Relaxed structures from a DFT study of an O vacancy near the interface of Si4O5N2 on Si(001)

They can include metastable forms and reference structures, such as a clean host or a free molecule. Learned potentials proposed many of the starting structures, and made any amorphous part.

A reaction's end (H8N22O53Si154), relaxed in r2SCAN:
237
Lattice="11.5491 0 0 0 11.5491 0 -0.5436 -0.5228 28.8671" pbc="T T T"
O 10.913 7.304 0.127
O 0.386 11.346 0.29
O 3.286 11.309 0.31
Si 9.295 3.821 0.522
Si 10.291 11.405 0.492
O 5.123 6.019 0.573
Si 4.553 7.534 0.631
Si 4.93 11.244 0.605
Si 2.184 3.559 0.668
Si 5.169 3.273 0.815
Si 9.475 7.446 0.984
Si 2.26 7.582 1.016
Si 1.833 11.346 1.115
Si 9.56 1.783 1.797
O 5.567 8.076 1.788
Si 5.462 5.232 2.015
Si 1.794 5.524 2.033
Si 9.551 9.571 1.958
Si 5.475 1.448 2.122
Si 1.835 1.819 2.235
Si 9.394 5.501 2.189
Si 5.533 9.658 2.263
Si 1.81 9.42 2.377
Si 7.578 1.716 3.249
Si 11.347 1.853 3.408
Si 7.398 5.595 3.384
Si 11.399 5.552 3.424
Si 7.611 9.646 3.381
Si 3.655 5.56 3.505
Si 11.333 9.451 3.516
Si 3.696 1.715 3.63
Si 3.691 9.559 3.726
Si 7.495 3.649 4.721
Si 7.499 7.598 4.69
Si 7.581 -0.07 4.81
Si 11.351 7.493 4.812
Si 11.359 11.445 4.785
Si 3.7 3.682 4.912
Si 11.375 3.698 4.858
Si 3.7 7.511 4.873
Si 3.644 11.438 5.048
Si 9.403 7.531 6.135
Si 9.472 -0.106 6.193
Si 1.746 3.683 6.234
Si 5.646 3.674 6.212
Si 9.41 3.7 6.16
Si 1.735 7.533 6.186
Si 5.645 7.553 6.181
Si 5.66 11.426 6.221
Si 1.669 11.433 6.252
Si 9.416 5.629 7.542
Si 1.71 9.475 7.537
Si 9.442 9.479 7.511
Si 1.727 1.782 7.613
Si 5.629 1.77 7.594
Si 9.452 1.795 7.572
Si 1.746 5.628 7.58
Si 5.65 5.627 7.555
Si 5.623 9.481 7.552
Si 3.683 1.76 8.925
Si 3.7 5.638 8.921
Si 11.355 5.636 8.928
Si 3.652 9.5 8.873
Si 7.54 9.494 8.917
Si 11.358 9.489 8.907
Si 7.537 1.766 8.951
Si 11.366 1.785 8.96
Si 7.534 5.634 8.957
Si -0.172 -0.155 10.316
Si 3.665 -0.162 10.289
Si 7.527 -0.153 10.329
Si -0.172 3.702 10.299
Si 3.689 3.684 10.271
Si 7.524 3.688 10.289
Si -0.171 7.592 10.278
Si 3.664 7.603 10.262
Si 7.535 7.589 10.29
Si 1.773 3.67 11.645
Si 5.601 3.695 11.648
Si 9.443 3.654 11.63
Si 9.468 7.616 11.639
Si 5.587 7.669 11.622
Si 1.768 -0.16 11.693
Si 5.568 -0.15 11.675
Si 9.461 -0.145 11.692
Si 1.75 7.572 11.664
Si 9.488 5.626 12.856
Si 5.543 5.709 12.869
Si 5.567 1.766 13.038
Si 1.76 5.6 12.975
Si 1.75 1.767 13.069
Si 9.451 1.77 13.071
Si 1.806 9.476 13.093
Si 5.62 9.534 13.126
Si 9.456 9.506 13.088
Si 7.526 5.788 14.062
Si -0.206 5.459 14.267
Si 3.696 5.69 14.329
Si 7.49 1.732 14.401
Si -0.148 9.442 14.421
Si -0.175 1.723 14.46
Si 3.672 1.826 14.456
Si 3.716 9.474 14.543
Si 7.565 9.637 14.53
Si 7.337 3.869 15.303
Si -0.114 7.386 15.549
Si 7.545 7.564 15.612
Si -0.179 -0.215 15.843
Si 3.732 -0.087 15.838
Si 3.616 3.825 15.768
Si -0.254 3.632 15.85
Si 3.735 7.491 15.898
Si 7.639 -0.008 16.083
Si 9.078 3.874 16.764
Si 5.634 4.456 16.818
Si 9.505 7.111 16.807
Si 5.788 6.814 16.96
Si 1.684 6.911 16.968
Si 1.751 0.158 17.074
H 1.74 1.657 17.113
Si 1.706 4.393 17.088
Si 5.589 -0.034 17.315
N 9.299 5.447 17.42
Si 9.699 -0.038 17.535
O 8.327 2.771 17.804
O 5.363 10.11 18.199
O 1.355 7.878 18.27
N 5.668 1.345 18.443
O 6.057 3.958 18.363
O 6.292 7.003 18.516
N 9.812 7.637 18.456
O 9.511 10.221 18.498
O 10.245 1.086 18.632
Si 6.919 2.603 18.625
O 1.978 3.713 18.567
Si 9.717 6.004 18.96
Si 1.85 -0.064 19.421
O 11.146 5.423 19.464
Si 9.442 8.938 19.482
Si 4.439 9.932 19.548
N 3.575 -0.107 19.629
O 3.418 8.665 19.563
Si 1.809 8.382 19.736
Si 4.554 1.318 19.802
Si 7.152 7.071 19.891
N 1.063 1.487 19.996
Si 1.934 3.039 20.045
N 7.841 8.659 20.043
Si 10.889 1.307 20.126
O 7.41 2.317 20.131
N 8.482 5.912 20.118
N 1.212 9.996 20.174
N 3.504 2.534 20.57
O 1.358 7.09 20.709
O 7.579 -0.302 20.824
Si 0.445 5.686 20.829
O 10.405 9.055 20.835
O 5.444 9.692 20.789
O 10.149 2.505 20.939
H 6.155 6.843 20.937
O 1.336 4.289 20.996
O 10.685 0.019 21.086
Si 7.039 9.741 21.078
Si 7.051 1.179 21.254
N 5.371 1.148 21.362
Si -0.044 10.191 21.382
Si 8.993 5.635 21.725
N 10.729 5.838 22.021
H 2.876 0.556 22.069
Si 3.881 1.623 22.075
H 3.088 9.935 22.126
O 8.575 4.156 22.222
Si 9.229 2.685 22.286
O 7.989 1.646 22.483
H 3.271 9.308 22.479
O 8.096 6.696 22.557
O 7.306 9.271 22.62
Si 7.217 7.809 23.317
O 5.631 7.409 23.356
O 3.925 2.047 23.648
O 10.132 2.514 23.603
H 1.242 4.743 23.705
Si 10.926 6.142 23.705
O 10.721 7.733 24.012
Si 0.963 10.847 23.955
O 2.446 -0.059 24.323
H 7.062 4.353 24.345
N 0.838 5.462 24.29
O 3.215 8.032 24.308
O -0.044 0.481 24.43
O 9.625 5.513 24.464
Si 4.7 7.483 24.679
Si 3.53 1.021 24.895
Si 10.487 1.64 24.908
N 7.806 7.736 24.924
N 0.851 9.443 24.961
N 7.093 4.932 25.173
Si 8.36 6.073 25.315
Si 10.872 8.741 25.281
O 4.865 0.243 25.397
O 4.589 6.005 25.369
O 9.767 9.905 25.418
Si 2.163 8.484 25.478
O 9.217 0.915 25.611
N 5.345 8.611 25.807
Si 1.328 5.538 25.945
O -0.44 2.692 25.961
Si 7.026 8.824 26.032
N 7.248 10.548 26.01
O 2.999 1.933 26.125
Si 5.717 5.126 26.17
O 1.786 7.071 26.191
Si 8.88 11.006 26.235
O 2.454 4.458 26.378
Si 5.895 -0.091 26.627
O 2.908 9.389 26.584
O 10.882 7.894 26.656
N 5.072 3.657 26.787
N 8.85 6.158 26.937
Si 3.376 3.272 27.001
N -0.024 5.229 26.975
Si 4.394 9.103 27.138
O 6.457 1.287 27.276
Si -0.402 3.578 27.312
O 6.276 6.024 27.417
Si 10.447 6.503 27.392
O 7.418 8.378 27.552
O 9.205 10.985 27.828
Si 6.048 2.734 27.92
Si 7.608 6.793 27.945
N 5.056 10.531 27.852
O 0.678 2.839 28.244
O 9.819 3.528 28.198
O 4.298 7.888 28.184
O 7.388 3.433 28.493
H 1.201 7.29 28.523
N 3.163 2.978 28.719

A reaction's end (H8N22O53Si154), relaxed in r2SCAN:
237
Lattice="11.5491 0 0 0 11.5491 0 -0.5436 -0.5228 28.8671" pbc="T T T"
O 10.913 7.287 0.139
O 0.378 11.347 0.296
O 3.283 11.309 0.309
Si 9.295 3.822 0.525
Si 10.285 11.411 0.518
O 5.122 6.017 0.57
Si 4.554 7.533 0.627
Si 4.928 11.242 0.602
Si 2.186 3.552 0.664
Si 5.171 3.271 0.809
Si 9.472 7.443 0.988
Si 2.26 7.581 1.011
Si 1.83 11.345 1.115
Si 9.56 1.789 1.812
O 5.566 8.073 1.786
Si 5.46 5.23 2.013
Si 1.794 5.521 2.027
Si 9.55 9.567 1.965
Si 5.475 1.447 2.119
Si 1.835 1.817 2.236
Si 9.388 5.5 2.194
Si 5.532 9.656 2.26
Si 1.808 9.417 2.374
Si 7.575 1.717 3.254
Si 11.35 1.856 3.414
Si 7.392 5.593 3.387
Si 11.399 5.552 3.422
Si 7.608 9.644 3.383
Si 3.653 5.557 3.502
Si 11.334 9.449 3.519
Si 3.698 1.714 3.629
Si 3.69 9.557 3.724
Si 7.492 3.648 4.724
Si 7.497 7.597 4.692
Si 7.58 -0.071 4.811
Si 11.352 7.491 4.813
Si 11.36 11.445 4.786
Si 3.7 3.681 4.911
Si 11.377 3.701 4.861
Si 3.699 7.509 4.87
Si 3.644 11.435 5.047
Si 9.402 7.529 6.135
Si 9.472 -0.107 6.193
Si 1.747 3.683 6.236
Si 5.644 3.673 6.214
Si 9.41 3.7 6.16
Si 1.736 7.531 6.186
Si 5.643 7.552 6.181
Si 5.659 11.424 6.222
Si 1.67 11.433 6.253
Si 9.416 5.628 7.543
Si 1.71 9.474 7.537
Si 9.443 9.478 7.511
Si 1.728 1.781 7.613
Si 5.628 1.768 7.595
Si 9.452 1.794 7.572
Si 1.748 5.628 7.581
Si 5.649 5.626 7.556
Si 5.622 9.479 7.552
Si 3.683 1.759 8.926
Si 3.7 5.637 8.923
Si 11.355 5.635 8.928
Si 3.652 9.499 8.873
Si 7.54 9.493 8.917
Si 11.358 9.488 8.906
Si 7.537 1.765 8.951
Si 11.367 1.784 8.96
Si 7.534 5.633 8.957
Si -0.171 -0.156 10.315
Si 3.665 -0.162 10.289
Si 7.527 -0.153 10.329
Si -0.171 3.701 10.299
Si 3.689 3.683 10.272
Si 7.524 3.687 10.29
Si -0.17 7.592 10.277
Si 3.664 7.603 10.262
Si 7.535 7.588 10.289
Si 1.773 3.67 11.646
Si 5.601 3.695 11.648
Si 9.444 3.654 11.63
Si 9.469 7.616 11.637
Si 5.587 7.67 11.621
Si 1.768 -0.161 11.693
Si 5.568 -0.15 11.674
Si 9.462 -0.145 11.691
Si 1.75 7.571 11.664
Si 9.49 5.626 12.855
Si 5.543 5.71 12.867
Si 5.566 1.766 13.038
Si 1.761 5.601 12.975
Si 1.751 1.766 13.07
Si 9.452 1.77 13.07
Si 1.807 9.476 13.092
Si 5.621 9.535 13.124
Si 9.457 9.505 13.085
Si 7.527 5.791 14.059
Si -0.205 5.461 14.268
Si 3.697 5.691 14.328
Si 7.49 1.734 14.4
Si -0.148 9.442 14.417
Si -0.175 1.723 14.46
Si 3.672 1.825 14.458
Si 3.717 9.473 14.541
Si 7.565 9.638 14.527
Si 7.34 3.872 15.3
Si -0.114 7.389 15.55
Si 7.544 7.566 15.609
Si -0.18 -0.217 15.84
Si 3.73 -0.091 15.839
Si -0.251 3.633 15.849
Si 3.618 3.826 15.768
Si 3.736 7.492 15.897
Si 7.639 -0.007 16.079
Si 9.082 3.88 16.759
Si 5.636 4.459 16.817
Si 9.504 7.116 16.806
Si 5.789 6.816 16.959
Si 1.685 6.915 16.97
Si 1.748 0.152 17.075
H 1.738 1.651 17.117
Si 1.709 4.397 17.087
Si 5.591 -0.035 17.313
N 9.303 5.452 17.419
Si 9.698 -0.035 17.53
O 8.331 2.773 17.794
O 5.374 10.111 18.205
O 1.359 7.88 18.273
N 5.669 1.35 18.433
O 6.062 3.961 18.361
O 6.297 7.005 18.514
N 9.806 7.645 18.455
O 9.504 10.231 18.503
O 10.251 1.096 18.617
Si 6.923 2.604 18.615
O 1.984 3.722 18.567
Si 9.72 6.011 18.959
Si 1.854 -0.065 19.423
O 11.148 5.432 19.466
Si 9.437 8.945 19.484
Si 4.439 9.938 19.547
N 3.578 -0.1 19.613
O 3.427 8.664 19.567
Si 1.819 8.379 19.74
Si 4.556 1.324 19.791
Si 7.154 7.071 19.891
N 1.07 1.493 19.986
Si 1.938 3.043 20.043
N 7.835 8.663 20.048
Si 10.899 1.314 20.109
O 7.423 2.308 20.117
N 8.486 5.915 20.117
N 1.237 9.992 20.193
N 3.504 2.533 20.57
O 1.367 7.089 20.712
O 7.575 -0.308 20.834
Si 0.449 5.69 20.832
O 10.411 9.057 20.83
O 5.424 9.704 20.804
O 10.155 2.501 20.935
H 6.154 6.839 20.934
O 1.335 4.29 20.995
O 10.708 0.016 21.053
Si 7.022 9.738 21.083
Si 7.052 1.18 21.244
N 5.375 1.153 21.348
Si -0.034 10.189 21.381
Si 9 5.637 21.722
N 10.733 5.848 22.024
H 2.902 0.519 22.056
Si 3.882 1.61 22.066
O 8.59 4.157 22.22
Si 9.234 2.684 22.282
O 7.981 1.66 22.475
O 8.098 6.691 22.555
O 7.263 9.249 22.621
H 9.326 -0.401 22.917
Si 7.203 7.789 23.317
H 9.195 10.543 23.32
O 5.625 7.371 23.355
O 3.921 2.035 23.639
O 10.131 2.488 23.6
H 1.228 4.73 23.705
Si 10.923 6.142 23.712
O 10.714 7.729 24.044
Si 0.965 10.843 23.957
O 2.463 -0.086 24.305
N 0.833 5.456 24.289
O 3.219 8.063 24.28
H 7.06 4.351 24.35
O -0.015 0.487 24.458
O 9.621 5.504 24.461
Si 4.691 7.486 24.67
Si 3.534 1.007 24.886
Si 10.492 1.633 24.917
N 7.804 7.733 24.92
N 0.851 9.441 24.965
N 7.088 4.937 25.173
Si 8.361 6.072 25.316
Si 10.885 8.732 25.315
O 4.872 0.237 25.389
O 4.576 6.014 25.378
Si 2.172 8.485 25.464
O 9.776 9.883 25.503
O 9.231 0.905 25.631
N 5.346 8.612 25.797
Si 1.334 5.534 25.941
O -0.449 2.703 25.96
Si 7.027 8.823 26.027
N 7.251 10.547 26.011
O 3.003 1.921 26.117
Si 5.711 5.132 26.169
O 1.807 7.064 26.171
Si 8.879 11.006 26.27
O 2.453 4.444 26.369
Si 5.896 -0.093 26.624
O 2.91 9.383 26.58
O 10.917 7.881 26.686
N 5.071 3.658 26.782
N 8.857 6.163 26.936
Si 3.377 3.262 26.993
N -0.013 5.226 26.982
Si 4.396 9.101 27.132
O 6.455 1.287 27.271
Si -0.399 3.578 27.316
O 6.28 6.023 27.417
Si 10.455 6.494 27.404
O 7.418 8.378 27.547
N 5.054 10.53 27.848
Si 6.05 2.735 27.915
Si 7.611 6.795 27.943
O 9.172 11.008 27.867
O 0.68 2.825 28.241
O 9.827 3.538 28.21
O 4.305 7.886 28.18
O 7.393 3.429 28.487
H 1.203 7.293 28.518
N 3.165 2.97 28.712

A reaction's end (H8N22O53Si154), relaxed in r2SCAN:
237
Lattice="11.5491 0 0 0 11.5491 0 -0.5436 -0.5228 28.8671" pbc="T T T"
O 10.914 7.306 0.127
O 0.388 11.346 0.29
O 3.287 11.309 0.31
Si 9.296 3.822 0.523
Si 10.292 11.406 0.492
O 5.123 6.019 0.572
Si 4.553 7.534 0.631
Si 4.931 11.244 0.605
Si 2.186 3.56 0.667
Si 5.171 3.273 0.814
Si 9.476 7.446 0.985
Si 2.261 7.583 1.016
Si 1.835 11.346 1.114
Si 9.561 1.783 1.797
O 5.568 8.075 1.787
Si 5.463 5.233 2.015
Si 1.796 5.524 2.033
Si 9.553 9.571 1.958
Si 5.476 1.448 2.122
Si 1.836 1.819 2.235
Si 9.395 5.502 2.19
Si 5.535 9.658 2.263
Si 1.811 9.42 2.377
Si 7.58 1.716 3.249
Si 11.349 1.853 3.408
Si 7.399 5.595 3.384
Si 11.4 5.552 3.425
Si 7.612 9.646 3.381
Si 3.657 5.559 3.505
Si 11.335 9.451 3.516
Si 3.697 1.715 3.63
Si 3.693 9.558 3.726
Si 7.497 3.649 4.721
Si 7.501 7.598 4.69
Si 7.582 -0.07 4.81
Si 11.353 7.493 4.812
Si 11.361 11.445 4.785
Si 3.702 3.682 4.912
Si 11.377 3.697 4.858
Si 3.702 7.511 4.872
Si 3.646 11.437 5.048
Si 9.404 7.53 6.135
Si 9.474 -0.106 6.193
Si 1.748 3.682 6.234
Si 5.648 3.673 6.212
Si 9.412 3.7 6.16
Si 1.737 7.532 6.186
Si 5.646 7.553 6.181
Si 5.661 11.425 6.221
Si 1.671 11.433 6.253
Si 9.418 5.629 7.542
Si 1.711 9.474 7.537
Si 9.444 9.478 7.512
Si 1.729 1.781 7.614
Si 5.631 1.768 7.594
Si 9.454 1.794 7.573
Si 1.748 5.628 7.58
Si 5.652 5.627 7.555
Si 5.624 9.48 7.552
Si 3.685 1.759 8.926
Si 3.701 5.637 8.921
Si 11.356 5.635 8.928
Si 3.654 9.498 8.873
Si 7.541 9.493 8.917
Si 11.359 9.488 8.907
Si 7.539 1.765 8.951
Si 11.368 1.784 8.96
Si 7.536 5.633 8.957
Si -0.17 -0.156 10.316
Si 3.667 -0.163 10.289
Si 7.529 -0.154 10.33
Si -0.17 3.701 10.3
Si 3.691 3.683 10.271
Si 7.526 3.687 10.29
Si -0.17 7.591 10.278
Si 3.666 7.602 10.262
Si 7.537 7.588 10.29
Si 1.775 3.669 11.645
Si 5.603 3.694 11.648
Si 9.445 3.653 11.63
Si 9.47 7.615 11.639
Si 5.588 7.668 11.622
Si 1.77 -0.162 11.694
Si 5.57 -0.151 11.675
Si 9.463 -0.146 11.693
Si 1.752 7.571 11.665
Si 9.49 5.624 12.856
Si 5.545 5.708 12.869
Si 5.568 1.765 13.038
Si 1.762 5.599 12.975
Si 1.752 1.766 13.07
Si 9.452 1.769 13.071
Si 1.808 9.475 13.093
Si 5.622 9.533 13.126
Si 9.458 9.505 13.088
Si 7.528 5.787 14.062
Si -0.205 5.458 14.268
Si 3.697 5.689 14.329
Si 7.492 1.731 14.402
Si -0.146 9.441 14.421
Si -0.174 1.722 14.46
Si 3.673 1.825 14.457
Si 3.718 9.473 14.544
Si 7.566 9.636 14.53
Si 7.339 3.868 15.303
Si -0.113 7.385 15.549
Si 7.546 7.563 15.612
Si -0.177 -0.216 15.843
Si 3.733 -0.088 15.838
Si 3.618 3.824 15.769
Si -0.252 3.63 15.851
Si 3.736 7.49 15.898
Si 7.641 -0.009 16.083
Si 9.079 3.873 16.765
Si 5.636 4.456 16.819
Si 9.507 7.11 16.807
Si 5.789 6.813 16.96
Si 1.686 6.91 16.969
Si 1.753 0.158 17.075
H 1.741 1.657 17.113
Si 1.708 4.392 17.089
Si 5.591 -0.035 17.316
N 9.301 5.445 17.421
Si 9.701 -0.039 17.535
O 8.329 2.769 17.804
O 5.365 10.109 18.2
O 1.357 7.877 18.27
N 5.67 1.344 18.444
O 6.06 3.957 18.363
O 6.294 7.003 18.516
N 9.813 7.636 18.456
O 9.512 10.22 18.498
O 10.248 1.085 18.634
Si 6.921 2.603 18.625
O 1.98 3.712 18.568
Si 9.718 6.003 18.961
Si 1.852 -0.065 19.422
O 11.148 5.422 19.464
Si 9.443 8.937 19.482
Si 4.441 9.932 19.549
N 3.577 -0.107 19.63
O 3.421 8.665 19.565
Si 1.811 8.381 19.737
Si 4.556 1.317 19.802
Si 7.154 7.07 19.891
N 1.065 1.486 19.997
Si 1.936 3.038 20.046
N 7.842 8.659 20.043
Si 10.892 1.306 20.127
O 7.413 2.317 20.132
N 8.484 5.912 20.118
N 1.215 9.996 20.175
N 3.506 2.533 20.571
O 1.36 7.09 20.71
O 7.581 -0.302 20.824
Si 0.447 5.686 20.829
O 10.406 9.055 20.835
O 5.446 9.692 20.79
O 10.152 2.505 20.939
H 6.157 6.842 20.937
O 1.339 4.289 20.996
O 10.688 0.019 21.089
Si 7.041 9.741 21.078
Si 7.054 1.179 21.254
N 5.374 1.148 21.362
Si -0.042 10.19 21.382
Si 8.996 5.635 21.725
N 10.731 5.838 22.022
H 2.881 0.554 22.07
Si 3.884 1.623 22.075
H 3.09 9.945 22.132
O 8.578 4.156 22.223
Si 9.232 2.685 22.287
O 7.992 1.646 22.484
H 3.272 9.315 22.478
O 8.098 6.696 22.558
O 7.309 9.271 22.62
Si 7.219 7.81 23.317
O 5.633 7.409 23.356
O 3.927 2.047 23.648
O 10.135 2.514 23.603
H 1.254 4.753 23.701
Si 10.928 6.143 23.705
O 10.722 7.733 24.013
Si 0.963 10.849 23.956
O 2.447 -0.058 24.324
H 7.063 4.354 24.345
N 0.84 5.464 24.291
O 3.217 8.033 24.307
O -0.041 0.483 24.435
O 9.628 5.513 24.465
Si 4.702 7.483 24.679
Si 3.531 1.022 24.895
Si 10.488 1.641 24.91
N 7.808 7.736 24.925
N 0.853 9.444 24.961
N 7.096 4.932 25.173
Si 8.362 6.074 25.315
Si 10.874 8.742 25.28
O 4.866 0.244 25.398
O 4.591 6.005 25.369
O 9.768 9.906 25.417
Si 2.166 8.486 25.477
O 9.217 0.916 25.611
N 5.347 8.611 25.806
Si 1.331 5.541 25.945
O -0.443 2.695 25.963
Si 7.028 8.825 26.032
N 7.249 10.548 26.009
O 3.001 1.935 26.125
Si 5.72 5.127 26.17
O 1.788 7.074 26.192
Si 8.882 11.007 26.234
O 2.456 4.459 26.379
Si 5.897 -0.09 26.627
O 2.91 9.391 26.582
O 10.883 7.896 26.657
N 5.073 3.658 26.787
N 8.851 6.159 26.938
Si 3.378 3.273 27.001
N -0.022 5.232 26.976
Si 4.395 9.104 27.137
O 6.459 1.287 27.276
Si -0.401 3.582 27.313
O 6.278 6.025 27.417
Si 10.448 6.505 27.392
O 7.42 8.379 27.552
O 9.207 10.984 27.828
Si 6.05 2.735 27.919
Si 7.609 6.794 27.945
N 5.058 10.531 27.852
O 0.681 2.842 28.242
O 9.823 3.534 28.203
O 4.299 7.889 28.184
O 7.39 3.434 28.492
H 1.202 7.293 28.523
N 3.166 2.978 28.719

A reaction's end (H8N22O53Si154), relaxed in r2SCAN:
237
Lattice="11.5491 0 0 0 11.5491 0 -0.5436 -0.5228 28.8671" pbc="T T T"
O 10.953 7.451 0.186
O 0.423 11.383 0.312
O 3.33 11.358 0.319
Si 10.33 11.455 0.509
Si 2.217 3.627 0.628
Si 9.346 3.942 0.642
O 5.183 6.086 0.591
Si 4.604 7.599 0.631
Si 4.973 11.312 0.622
Si 5.247 3.362 0.865
Si 9.503 7.53 1.025
Si 2.304 7.638 1.006
Si 1.875 11.391 1.123
Si 9.581 1.837 1.807
O 5.603 8.137 1.801
Si 1.797 5.576 2.01
Si 9.562 9.642 1.991
Si 5.504 1.51 2.136
Si 5.494 5.317 2.053
Si 1.849 1.879 2.203
Si 9.382 5.606 2.277
Si 5.557 9.716 2.284
Si 1.835 9.46 2.378
Si 7.601 1.754 3.263
Si 11.371 1.883 3.404
Si 11.42 5.597 3.439
Si 7.392 5.664 3.449
Si 7.623 9.693 3.408
Si 3.65 5.596 3.499
Si 11.357 9.482 3.52
Si 3.7 1.757 3.616
Si 3.706 9.587 3.732
Si 7.5 3.678 4.732
Si 7.496 7.652 4.729
Si 11.372 -0.078 4.781
Si 7.586 -0.03 4.827
Si 11.362 7.525 4.822
Si 3.7 3.711 4.905
Si 11.383 3.723 4.853
Si 3.698 7.536 4.875
Si 3.642 -0.078 5.036
Si 9.409 7.542 6.143
Si 1.671 -0.112 6.247
Si 5.653 -0.113 6.215
Si 9.482 -0.1 6.191
Si 1.747 3.687 6.23
Si 5.642 3.678 6.209
Si 9.417 3.706 6.159
Si 1.737 7.542 6.189
Si 5.633 7.566 6.193
Si 5.64 5.625 7.549
Si 9.412 5.628 7.538
Si 1.702 9.476 7.533
Si 9.438 9.481 7.511
Si 1.716 1.778 7.603
Si 5.615 1.767 7.587
Si 9.449 1.792 7.567
Si 1.737 5.627 7.571
Si 5.604 9.488 7.55
Si 3.666 1.728 8.909
Si 7.526 1.739 8.935
Si 3.686 5.615 8.907
Si 7.523 5.611 8.945
Si 11.346 5.614 8.921
Si 3.636 9.477 8.867
Si 7.525 9.473 8.904
Si 11.349 9.468 8.9
Si 11.357 1.76 8.952
Si 3.662 3.648 10.238
Si 3.641 7.572 10.247
Si -0.191 -0.187 10.306
Si 7.505 -0.185 10.314
Si -0.19 3.671 10.285
Si 7.503 3.655 10.267
Si -0.19 7.564 10.268
Si 7.512 7.559 10.274
Si 3.638 11.352 10.276
Si 1.757 3.612 11.618
Si 5.566 3.635 11.604
Si 9.419 3.601 11.604
Si 5.56 7.617 11.604
Si 9.443 7.567 11.621
Si 5.54 -0.209 11.651
Si 9.437 -0.2 11.673
Si 1.728 7.518 11.651
Si 1.744 11.328 11.681
Si 5.492 5.635 12.822
Si 9.454 5.566 12.827
Si 1.734 5.532 12.944
Si 1.727 1.704 13.04
Si 5.521 1.709 12.993
Si 9.42 1.711 13.041
Si 1.771 9.411 13.084
Si 9.421 9.447 13.071
Si 5.583 9.473 13.107
Si 7.469 5.694 14.004
Si -0.235 5.358 14.224
Si 7.439 1.659 14.34
Si 3.661 5.603 14.301
Si -0.199 1.635 14.416
Si 3.642 1.742 14.431
Si -0.189 9.348 14.406
Si 3.681 9.395 14.53
Si 7.522 9.56 14.509
Si 7.294 3.78 15.256
Si -0.175 7.269 15.513
Si 7.45 7.454 15.546
Si 3.572 3.73 15.739
Si 3.695 -0.168 15.825
Si -0.291 3.523 15.812
Si -0.21 11.253 15.806
Si 3.685 7.396 15.868
Si 7.567 -0.057 16.024
Si 9.029 3.715 16.722
Si 9.394 6.901 16.677
Si 5.593 4.351 16.775
Si 5.725 6.698 16.938
Si 1.633 6.786 16.921
Si 1.712 0.084 17.053
H 1.694 1.582 17.081
Si 1.661 4.275 17.067
Si 5.541 -0.109 17.32
Si 9.612 -0.083 17.428
N 9.236 5.272 17.398
O 8.261 2.608 17.743
O 1.341 7.747 18.229
O 5.327 10.043 18.221
O 6.029 3.864 18.318
N 9.61 7.508 18.276
O 9.285 10.13 18.286
N 5.61 1.258 18.458
O 1.921 3.592 18.549
O 6.216 6.816 18.505
O 10.19 0.951 18.599
Si 6.869 2.505 18.605
Si 9.631 5.921 18.916
Si 9.197 8.822 19.214
Si 1.806 -0.168 19.398
O 11.08 5.419 19.456
O 3.414 8.571 19.553
Si 4.402 9.864 19.569
N 3.521 -0.192 19.661
Si 1.811 8.265 19.68
Si 4.501 1.236 19.826
Si 7.064 6.958 19.883
N 7.656 8.592 19.917
N 1.01 1.362 19.982
Si 1.869 2.931 20.038
Si 10.842 1.143 20.095
O 7.392 2.276 20.111
N 8.456 5.864 20.142
N 1.16 9.857 20.071
O 10.233 8.817 20.464
N 3.442 2.449 20.587
O 1.375 6.996 20.673
O 7.533 -0.347 20.763
Si 0.417 5.632 20.809
O 5.371 9.666 20.848
O 10.143 2.333 20.948
O 10.622 -0.203 20.975
O 1.255 4.197 20.959
H 6.096 6.73 20.955
Si 6.987 9.695 21.025
Si -0.256 9.873 21.062
Si 7.046 1.139 21.239
N 5.362 1.123 21.364
Si 9.025 5.599 21.749
N 10.761 5.862 22.047
Si 3.9 1.617 22.118
H 2.942 0.515 22.239
Si 9.28 2.583 22.316
O 8.7 4.091 22.253
H 0.004 9.448 22.426
O 7.994 1.592 22.474
O 7.385 9.239 22.541
O 8.104 6.644 22.582
H 0.863 -0.185 23.014
Si 7.274 7.818 23.312
O 5.682 7.462 23.369
O 10.232 2.343 23.601
O 4.027 2.17 23.652
Si 11.009 6.186 23.733
H 1.279 4.705 23.81
O 10.892 7.771 24.119
N 0.908 5.485 24.337
O 3.288 8.174 24.299
Si 1.141 -0.299 24.447
H 7.152 4.428 24.399
O 9.69 5.582 24.476
O 2.692 0.087 24.672
Si 4.753 7.578 24.687
N 7.882 7.816 24.917
Si 3.746 1.255 25.005
N 0.932 9.639 25.033
Si 10.483 1.806 25.108
O 0.195 0.8 25.174
N 7.176 5.027 25.211
Si 8.449 6.163 25.341
Si 10.974 8.876 25.314
O 4.66 6.104 25.398
O 9.844 10.032 25.362
O 5.102 0.527 25.477
Si 2.244 8.637 25.471
O 9.195 1.016 25.679
N 5.419 8.699 25.811
O 10.766 3.073 26.05
Si 1.401 5.678 25.987
Si 7.099 8.905 26.03
N 7.321 10.623 26.038
O 1.806 7.231 26.144
Si 8.947 -0.476 26.248
O 3.119 2.174 26.163
Si 5.802 5.237 26.201
O 2.567 4.673 26.494
O 3 9.485 26.61
Si 6.029 0.021 26.716
O 10.922 8.103 26.739
N 5.184 3.776 26.857
N 8.943 6.277 26.96
Si 3.479 3.464 27.085
N 0.068 5.43 27.053
Si 4.483 9.187 27.153
O 6.595 1.361 27.439
Si -0.381 3.812 27.419
O 6.352 6.139 27.442
Si 10.52 6.691 27.446
O 7.496 8.474 27.554
O 9.282 11.008 27.835
N 5.133 10.616 27.879
Si 6.164 2.845 27.986
Si 7.687 6.897 27.964
O 0.797 2.954 28.117
O 4.371 7.966 28.195
O 7.54 3.547 28.471
O 10.034 3.816 28.544
H 1.263 7.375 28.512
N 3.243 3.086 28.773
